Relaxed surfaces of TlIn2I3 (P-3m1)

Miller indices refer to the conventional cell with roughly a = 5.8 Å, c = 7.1 Å. A slab's termination, or an adsorbate's site, needn't be the most stable one. Unless it was free, the lattice is the bulk crystal's, which may come from another functional.

A (10-10) slab (9 I, 6 In and 3 Tl atoms), relaxed in r2SCAN+rVV10:
18
Lattice="5.8984 0 0 0 7.2208 0 0 0 28.0218" pbc="T T F"
I 0 1.2 7.242
In 0 4.407 7.419
Tl 2.949 0.159 8.804
I 2.949 3.747 8.864
I 0 6.004 10.622
In 0 2.205 10.663
I 2.949 1.203 12.244
In 2.949 4.751 12.221
Tl 0 0 14.011
I 0 3.61 14.011
In 2.949 2.47 15.8
I 2.949 6.018 15.778
I 0 1.217 17.4
In 0 5.016 17.359
I 2.949 3.474 19.158
Tl 2.949 7.062 19.217
In 0 2.814 20.603
I 0 6.021 20.78

A (0001) slab (12 I, 8 In and 4 Tl atoms), relaxed in r2SCAN+rVV10 with the first 10 atoms held:
24
Lattice="5.8984 0 0 0 10.2164 0 0 0 28.8417" pbc="T T F"
Tl 0 0 11.992
Tl 2.949 5.108 11.992
I 2.949 1.703 13.206
I 0 6.811 13.206
In 0 3.405 14.421
In 2.949 8.514 14.421
I 0 0 15.603
I 2.949 5.108 15.603
In 2.949 1.703 16.785
In 0 6.811 16.785
In 2.949 8.617 7.711
I 2.949 5.186 8.37
I 0 10.138 8.358
In 2.949 2.039 9.55
In 0 6.539 9.651
I 0 3.376 10.819
I 2.949 8.529 10.857
I 0 3.339 17.965
I 2.949 8.564 17.956
Tl 2.949 5.299 19.126
Tl 0 9.996 19.235
I 0 6.668 20.432
I 2.949 1.829 20.453
In 0 3.391 21.153

A (20-21) slab (30 I, 20 In and 10 Tl atoms), relaxed in r2SCAN+rVV10 with the first 18 atoms held:
60
Lattice="11.7968 0 0 2.9492 15.3184 0 0 0 26.4538" pbc="T T F"
In 2.949 1.679 12.016
In 8.848 1.679 12.016
In 5.898 6.826 12.03
In 11.797 6.826 12.03
Tl 2.949 11.912 12.023
Tl 8.848 11.912 12.023
I 2.949 5.113 13.23
I 8.848 5.113 13.23
I 5.898 10.2 13.224
I 11.797 10.2 13.224
I 2.949 15.315 13.227
I 8.848 15.315 13.227
Tl 5.898 3.401 14.431
Tl 11.797 3.401 14.431
In 2.949 8.487 14.424
In 8.848 8.487 14.424
In 5.898 13.633 14.438
In 11.797 13.633 14.438
In 11.806 3.318 7.672
In 2.888 8.621 7.743
Tl 5.974 13.697 7.685
I 2.883 1.764 8.329
I 11.991 6.615 8.322
I 8.792 11.854 8.336
I 3.087 11.992 8.327
I 8.852 1.687 8.384
I 5.757 6.897 8.379
In 11.45 10.384 9.451
In 6.129 0.282 9.561
Tl 8.671 5.159 9.563
Tl 3.111 5.015 9.709
In 6.222 10.035 9.66
In 14.416 15.111 9.655
I 8.93 8.476 10.795
I 11.764 13.545 10.812
I 5.961 3.38 10.866
I 11.742 3.397 10.858
I 2.902 8.539 10.891
I 5.914 13.673 10.921
I 2.969 1.671 15.542
I 8.802 1.71 15.625
I 5.924 6.838 15.601
I 11.791 6.781 15.562
I 2.967 11.865 15.591
I 8.817 11.966 15.61
In 11.506 0.219 16.771
In 3.263 5.285 16.816
Tl 11.625 10.286 16.759
In 8.475 5.061 16.93
Tl 6.122 10.174 16.887
In 9.1 15.096 16.869
I 8.941 8.439 18.04
I 11.915 3.343 18.118
I 5.79 3.501 18.106
I 2.825 8.544 18.101
I 5.782 13.578 18.125
I 11.863 13.608 18.066
In 11.756 6.692 18.71
Tl 3.005 1.629 18.79
In 2.95 11.946 18.757

A (01-11) slab (24 I, 16 In and 8 Tl atoms), relaxed in r2SCAN+rVV10 with the first 18 atoms held:
48
Lattice="9.3237 0 0 3.7315 11.1911 0 0 0 31.0808" pbc="T T F"
I 6.537 0.929 13.449
I 8.403 6.525 13.449
I 0.935 2.797 13.455
I 4.657 4.665 13.461
I 2.801 8.393 13.455
I 6.523 10.26 13.461
Tl 7.463 3.729 15.54
In 1.886 5.589 15.528
Tl 9.329 9.325 15.54
In 3.751 11.184 15.528
In 3.717 1.87 15.553
In 5.582 7.465 15.553
I 6.523 0.934 17.631
I 0.945 2.794 17.62
I 4.667 4.662 17.625
I 8.389 6.529 17.631
I 2.811 8.389 17.62
I 6.533 10.257 17.625
Tl 3.835 11.138 7.615
In 7.361 3.807 7.686
In 9.26 9.259 7.655
I 6.535 0.899 9.165
I 10.183 2.779 9.238
I 8.408 6.525 9.244
I 12.061 8.416 9.228
I 6.572 10.241 9.219
I 4.724 4.637 9.291
In 1.892 5.521 10.975
Tl 3.736 1.854 11.16
Tl 5.547 7.522 11.17
In 9.336 0.149 11.567
In 7.343 3.871 11.582
In 9.448 9.236 11.594
In 3.725 1.713 19.513
In 7.343 3.818 19.487
In 9.448 9.183 19.499
Tl 9.324 0.009 19.921
Tl 1.921 5.532 19.911
In 5.576 7.533 20.106
I 8.384 6.529 21.837
I 12.068 8.417 21.79
I 6.609 10.275 21.843
I 6.525 0.964 21.915
I 10.22 2.813 21.862
I 4.73 4.638 21.853
In 7.532 3.795 23.426
In 9.431 9.247 23.395
Tl 3.633 1.916 23.466

A (10-11) slab (24 I, 16 In and 8 Tl atoms), relaxed in r2SCAN+rVV10 with the first 22 atoms held:
48
Lattice="9.3237 0 0 -3.7315 11.1911 0 0 0 31.0808" pbc="T T F"
In 5.607 4.978 12.078
In 3.741 10.574 12.078
I 4.666 1.556 12.766
I 2.801 7.151 12.766
Tl 1.861 3.729 13.455
Tl -0.005 9.325 13.455
I 0.921 0.307 14.145
I -0.945 5.903 14.145
In 7.438 2.48 14.833
In 5.572 8.076 14.833
I 4.657 4.662 15.54
I 2.791 10.257 15.54
In 3.741 1.248 16.248
In 1.876 6.843 16.248
I 0.935 3.421 16.936
I -0.931 9.016 16.936
Tl 7.453 5.594 17.625
Tl 5.587 11.189 17.625
I 6.513 2.172 18.315
I 4.647 7.767 18.315
In 3.707 4.345 19.003
In 1.841 9.94 19.003
I 2.809 0.975 7.241
In -1.833 9.21 8.008
In 0.229 2.739 8.074
I 4.634 10.878 8.631
I 6.53 5.289 8.673
Tl 5.498 1.942 9.243
Tl 3.836 7.411 9.439
I 2.693 4.088 9.979
I 0.857 9.545 9.968
In -0.238 6.148 10.683
In 1.99 0.659 10.824
I 8.38 2.764 11.418
I 6.484 8.412 11.403
I 2.799 0.963 19.662
I 0.964 6.507 19.678
In -0.134 3.069 20.257
In -1.638 8.771 20.398
I 6.591 5.374 21.113
I 4.755 10.831 21.101
Tl 3.612 7.508 21.642
Tl 5.681 1.786 21.838
I 0.918 9.63 22.408
I 2.814 4.041 22.45
In 1.627 0.989 23.007
In -0.043 5.708 23.073
I 8.37 2.753 23.84

A (11-21) slab (30 I, 20 In and 10 Tl atoms), relaxed in r2SCAN+rVV10 with the first 22 atoms held:
60
Lattice="9.3237 0 0 1.8707 17.0933 0 0 0 28.0513" pbc="T T F"
I 6.518 3.873 11.743
I 2.792 12.419 11.743
Tl 9.324 6.106 12.202
Tl 5.597 14.653 12.202
I 2.806 8.34 12.661
I 8.403 16.886 12.661
In 9.339 2.026 13.12
In 5.612 10.572 13.12
I 2.796 4.275 13.567
I 8.393 12.822 13.567
In 5.577 6.524 14.014
In 1.851 15.071 14.014
I 2.787 0.21 14.473
I 8.384 8.757 14.473
Tl 5.592 2.444 14.932
Tl 1.866 10.99 14.932
I 8.398 4.677 15.391
I 4.671 13.224 15.391
In 1.881 6.91 15.85
In 7.478 15.457 15.85
I 8.388 0.613 16.297
I 4.662 9.159 16.297
I 10.521 15.832 7.24
In 2.039 0.868 7.974
In 7.92 9.42 7.95
I 4.717 3.156 8.142
I 10.296 11.577 8.06
In 3.445 13.96 8.682
In 7.383 5.15 8.859
I 0.97 7.475 8.991
I 6.436 16.016 8.952
Tl 7.292 0.992 9.402
Tl 3.552 9.76 9.63
I 0.8 3.361 9.907
I 6.524 11.857 9.901
In 9.076 14.139 9.854
In 3.466 5.398 10.292
I 6.459 7.827 10.674
I 2.848 16.477 10.901
In 3.859 1.561 11.327
In 9.318 10.323 11.409
In 7.539 11.32 16.575
In 1.685 2.886 16.766
I 4.609 5.148 17.12
I 10.303 13.758 17.329
Tl 3.91 16.053 17.699
Tl 7.622 7.426 17.955
I 4.758 1.097 18.114
I 10.252 9.667 18.113
In 4.092 11.773 18.448
In 7.669 3.564 18.757
I 6.469 14.079 19.025
I 0.973 5.521 19.059
In 9.35 16.515 19.173
In 3.991 7.6 19.378
I 0.829 1.313 19.944
I 6.418 9.961 19.974
Tl 3.572 3.561 20.106
Tl 8.969 12.1 20.068
I 6.252 5.696 20.815

A (01-14) slab (18 I, 12 In and 6 Tl atoms), relaxed in r2SCAN+rVV10 with the first 12 atoms held:
36
Lattice="5.8984 0 0 0 21.6711 0 0 0 22.9506" pbc="T T F"
I 2.949 1.201 10.634
Tl 2.949 4.816 10.624
I 2.949 8.431 10.615
In 2.949 12.047 10.604
I 2.949 15.652 10.624
In 2.949 19.257 10.644
In 0 2.402 12.346
I 0 6.017 12.336
Tl 0 9.633 12.326
I 0 13.248 12.317
In 0 16.863 12.306
I 0 20.468 12.326
I 2.949 6.122 7.22
I 2.949 13.374 7.213
I 2.949 20.592 7.199
In 2.949 2.301 7.534
Tl 2.949 16.899 7.466
In 2.949 9.556 7.554
I 0 3.465 8.844
In 0 6.774 8.76
I 0 10.719 8.842
In 0 14.028 8.767
I 0 17.918 8.872
Tl 0 21.324 8.862
I 2.949 3.729 14.109
I 2.949 10.984 14.107
Tl 2.949 14.796 14.088
I 2.949 18.202 14.079
In 2.949 0.42 14.183
In 2.949 7.675 14.19
In 0 4.893 15.396
In 0 12.148 15.416
Tl 0 19.221 15.485
I 0 1.075 15.737
I 0 8.327 15.731
I 0 15.528 15.752

A (11-20) slab (15 I, 10 In and 5 Tl atoms), relaxed in r2SCAN+rVV10 with the first 6 atoms held:
30
Lattice="7.2208 0 0 0 10.2164 0 0 0 26.1968" pbc="T T F"
Tl 0 0 13.098
I 3.61 0 13.098
I 1.214 3.405 13.098
In 4.792 3.405 13.098
In 2.428 6.811 13.098
I 6.007 6.811 13.098
I 3.61 0 7.169
I 1.241 3.386 7.192
I 5.98 6.831 7.192
Tl 0 0 7.313
In 4.485 3.262 7.334
In 2.736 6.954 7.334
Tl 0 5.108 9.92
I 6.002 1.695 10.124
I 3.61 5.108 10.126
I 1.219 8.522 10.124
In 2.324 1.698 10.167
In 4.897 8.518 10.167
In 2.324 1.698 16.029
In 4.897 8.518 16.029
I 6.002 1.695 16.073
I 3.61 5.108 16.071
I 1.219 8.522 16.073
Tl 0 5.108 16.277
Tl 0 0 18.884
In 4.485 3.262 18.863
In 2.736 6.954 18.863
I 3.61 0 19.028
I 1.241 3.386 19.005
I 5.98 6.831 19.005

A (01-12) slab (15 I, 10 In and 5 Tl atoms), relaxed in r2SCAN+rVV10 with the first 14 atoms held:
30
Lattice="5.8984 0 0 0 12.5106 0 0 0 30.0895" pbc="T T F"
Tl 2.949 4.171 12.096
I 0 10.427 12.096
In 0 1.379 13.097
I 2.949 7.653 13.071
In 2.949 11.135 14.044
I 0 4.861 14.07
I 2.949 2.088 15.045
Tl 0 8.343 15.045
In 2.949 5.551 16.045
I 0 11.824 16.019
In 0 2.796 16.993
I 2.949 9.033 17.019
Tl 2.949 0.004 17.993
I 0 6.259 17.993
In 0 5.955 7.678
I 0 9.204 8.128
I 2.949 6.31 9.153
Tl 0 0.018 9.47
In 2.949 9.475 9.931
I 0 3.557 10.148
I 2.949 0.669 11.112
In 0 6.895 11.331
In 0 9.791 18.759
I 2.949 3.506 18.977
I 0 0.618 19.941
In 2.949 7.211 20.159
Tl 0 4.157 20.62
I 2.949 10.376 20.936
I 0 7.482 21.961
In 0 10.73 22.411

A (10-13) slab (30 I, 20 In and 10 Tl atoms), relaxed in r2SCAN+rVV10 with the first 22 atoms held:
60
Lattice="11.7968 0 0 2.9492 16.9405 0 0 0 25.2867" pbc="T T F"
In 2.949 3.583 10.81
In 8.848 3.583 10.81
I 5.898 5.641 11.183
I 11.797 5.641 11.183
Tl 2.949 7.699 11.555
Tl 8.848 7.699 11.555
I 5.898 9.756 11.927
I 11.797 9.756 11.927
In 2.949 11.814 12.3
In 8.848 11.814 12.3
I 5.898 13.859 12.643
I 11.797 13.859 12.643
In 2.949 15.903 12.987
In 8.848 15.903 12.987
I 2.949 1.02 13.36
I 8.848 1.02 13.36
Tl 5.898 3.078 13.732
Tl 11.797 3.078 13.732
I 2.949 5.135 14.104
I 8.848 5.135 14.104
In 5.898 7.194 14.477
In 11.797 7.194 14.477
Tl 0.072 0.133 7.55
I 3.036 1.842 7.598
I 8.972 1.907 7.641
In 5.642 3.782 7.976
In 11.567 4.113 8.102
I 3.061 6.027 8.297
I 8.942 6.086 8.315
In 5.609 8.036 8.785
In 11.515 8.183 8.8
I 3.011 10.249 9.082
I 8.931 10.256 9.059
Tl 5.89 12.255 9.535
Tl 11.792 12.303 9.534
I 2.962 14.414 9.623
I 8.882 14.421 9.63
In 6.222 16.509 10.075
In 11.563 16.52 10.074
I 5.934 1.584 10.52
I 11.84 1.586 10.519
I 2.914 9.193 14.767
I 8.804 9.191 14.767
In 5.575 11.208 15.212
In 12.03 11.197 15.213
I 2.915 13.296 15.657
I 8.835 13.303 15.664
Tl 11.802 15.414 15.753
Tl 5.907 15.462 15.751
I 5.837 0.527 16.205
I 11.713 0.521 16.227
In 9.129 2.593 16.486
In 3.238 2.741 16.501
I 5.787 4.75 16.99
I 11.702 4.69 16.972
In 9.077 6.664 17.185
In 3.206 6.994 17.31
I 11.673 8.87 17.646
I 5.811 8.935 17.689
Tl 8.776 10.643 17.736

A (11-22) slab (15 I, 10 In and 5 Tl atoms), relaxed in r2SCAN+rVV10 with the first 10 atoms held:
30
Lattice="9.3237 0 0 0 10.2164 0 0 0 25.0716" pbc="T T F"
In 9.304 3.405 11
I 4.666 8.514 11.019
In 5.607 1.703 11.788
I 0.921 6.811 11.768
Tl 1.861 0 12.536
I 6.523 5.108 12.536
I 2.801 3.405 13.303
In 7.438 8.514 13.284
I 8.379 1.703 14.052
In 3.741 6.811 14.072
I 4.691 6.956 7.297
In 0.031 1.978 7.516
I 0.88 5.039 7.93
Tl 5.541 10.114 8.186
I 6.53 3.338 8.726
In 1.936 8.15 8.861
In 7.308 6.494 9.334
I 2.746 1.568 9.37
Tl 3.699 4.904 10.006
I 8.371 10.18 10.151
I 4.674 0.037 14.92
Tl 0.022 5.312 15.066
In 5.738 3.722 15.737
I 0.976 8.648 15.702
In 1.785 2.066 16.211
I 6.515 6.878 16.345
Tl 7.504 0.103 16.886
I 2.842 5.178 17.141
In 3.691 8.239 17.556
I 8.354 3.26 17.775

A (10-12) slab (15 I, 10 In and 5 Tl atoms), relaxed in r2SCAN+rVV10:
30
Lattice="5.8984 0 0 0 12.5106 0 0 0 26.2283" pbc="T T F"
I 2.949 2.078 7.215
I 2.949 6.247 7.231
Tl 0 4.161 7.289
I 2.949 10.407 7.25
In 0 8.411 7.393
In 0 12.496 7.414
In 2.949 4.184 9.969
I 0 2.078 10.126
I 0 6.26 10.126
In 2.949 8.331 10.075
I 0 10.419 10.131
Tl 2.949 0.004 10.179
In 0 4.15 12.979
I 2.949 2.08 13.114
I 2.949 6.241 13.12
Tl 0 8.335 13.114
I 2.949 10.43 13.108
In 0 0.01 13.249
Tl 2.949 4.157 16.049
I 0 2.082 16.102
I 0 6.252 16.097
I 0 10.411 16.102
In 2.949 8.339 16.153
In 2.949 12.487 16.259
In 0 4.175 18.814
In 0 8.26 18.835
Tl 0 -0.001 18.939
I 2.949 2.082 19.013
I 2.949 6.264 18.978
I 2.949 10.424 18.997

A (02-21) slab (15 I, 10 In and 5 Tl atoms), relaxed in r2SCAN+rVV10 with the first 13 atoms held:
30
Lattice="5.8984 0 0 -2.9492 15.3184 0 0 0 28.0305" pbc="T T F"
I 0 13.618 11.607
In 2.949 7.357 12.016
I 0 1.127 12.413
Tl 0 10.214 12.811
I 2.949 3.983 13.209
In 2.949 13.071 13.607
I 0 6.811 14.015
In 2.949 0.55 14.424
I 2.949 9.638 14.821
Tl 0 3.407 15.219
I 0 12.494 15.617
In 2.949 6.264 16.015
I 0 0.003 16.423
In 0 4.918 7.566
Tl 2.949 8.46 8.342
I 0 1.924 8.364
I 2.949 5.043 9.072
I 0 7.793 9.825
In 2.949 14.12 10.049
Tl 2.949 1.82 10.415
I 2.949 10.663 10.744
In 0 4.6 11.547
In 0 9.075 16.802
I 2.949 2.751 17.038
Tl 2.949 11.72 17.842
I 0 5.791 17.853
In 0 14.985 18.066
I 2.949 8.453 18.788
I 0 11.276 19.609
In 0 8.07 20.352
